Relaxed structures: β-AlGaO3/β-Al1.25Ga0.75O3 on β-Al0.5Ga1.5O3(001)

Each layer is strained to the substrate's lattice, and an alloy is one ordered cell. In a superlattice, the layers' middles were held while the interfaces relaxed.

A superlattice of the two layers (Al23Ga17O60), relaxed in r2SCAN:
100
Lattice="12.142 0 0 0 3.007 0 5.0317 0 27.4508" pbc="T T T"
O 1.756 0 0.626
O 7.88 1.504 0.626
Al 10.78 0 1.139
Ga 4.711 1.504 1.136
O 5.739 0 1.435
O 11.712 1.504 1.41
Al 7.598 0 1.729
Al 1.449 1.504 1.72
O 9.43 0 2.356
O 3.298 1.504 2.374
O 1.318 0 3.075
O 7.437 1.504 3.096
Al 3.148 0 3.727
Al 9.244 1.504 3.76
O 4.997 0 4.034
O 11.08 1.504 4.04
Ga 12.084 0 4.343
Ga 6.022 1.504 4.33
O 2.842 1.504 4.839
O 8.969 0 4.887
O 12.488 0 6.118
O 6.464 1.504 6.102
Al 9.365 0 6.613
Ga 3.293 1.504 6.614
O 4.321 0 6.91
O 10.297 1.504 6.887
Al 6.181 0 7.206
Al 12.175 1.504 7.208
O 8.013 0 7.829
O 1.883 1.504 7.855
O 12.045 0 8.556
O 6.02 1.504 8.57
Al 1.733 0 9.205
Al 7.827 1.504 9.234
O 3.58 0 9.509
O 9.662 1.504 9.513
Ga 10.667 0 9.82
Ga 4.603 1.504 9.801
O 13.563 1.504 10.313
O 7.552 0 10.361
O 11.066 0 11.6
O 5.038 1.504 11.574
Al 7.95 0 12.084
Ga 14.006 1.504 12.09
O 2.891 0 12.383
O 8.877 1.504 12.369
Al 4.747 0 12.674
Al 10.755 1.504 12.694
O 6.594 0 13.293
O 12.603 1.504 13.34
O 10.622 0 14.042
O 4.591 1.504 14.032
Al 12.459 0 14.692
Al 6.407 1.504 14.676
O 14.309 0 14.996
O 8.239 1.504 15.012
Ga 9.251 0 15.316
Ga 3.194 1.504 15.293
O 6.095 0 15.784
O 12.15 1.504 15.799
O 9.692 0 17.085
O 3.618 1.504 17.075
Ga 6.51 0 17.571
Ga 12.582 1.504 17.579
O 13.605 0 17.878
O 7.534 1.504 17.878
Al 15.449 0 18.182
Al 9.378 1.504 18.182
O 5.124 0 18.841
O 11.195 1.504 18.841
O 9.218 0 19.542
O 15.289 1.504 19.542
Al 11.035 0 20.201
Al 4.964 1.504 20.201
O 12.879 0 20.505
O 6.808 1.504 20.505
Ga 7.83 0 20.805
Ga 13.901 1.504 20.805
O 4.656 0 21.305
O 10.727 1.504 21.305
O 8.26 0 22.584
O 14.331 1.504 22.584
Ga 5.086 0 23.085
Ga 11.157 1.504 23.085
O 12.182 0 23.388
O 6.111 1.504 23.376
Al 14.032 0 23.694
Al 7.951 1.504 23.684
O 9.768 1.504 24.345
O 15.842 0 24.356
O 7.794 0 25.043
O 13.872 1.504 25.063
Al 9.607 0 25.704
Al 15.683 1.504 25.738
O 11.448 0 26.007
O 5.388 1.504 25.99
Ga 6.399 0 26.291
Ga 12.469 1.504 26.304
O 9.299 1.504 26.81
O 15.411 0 26.866
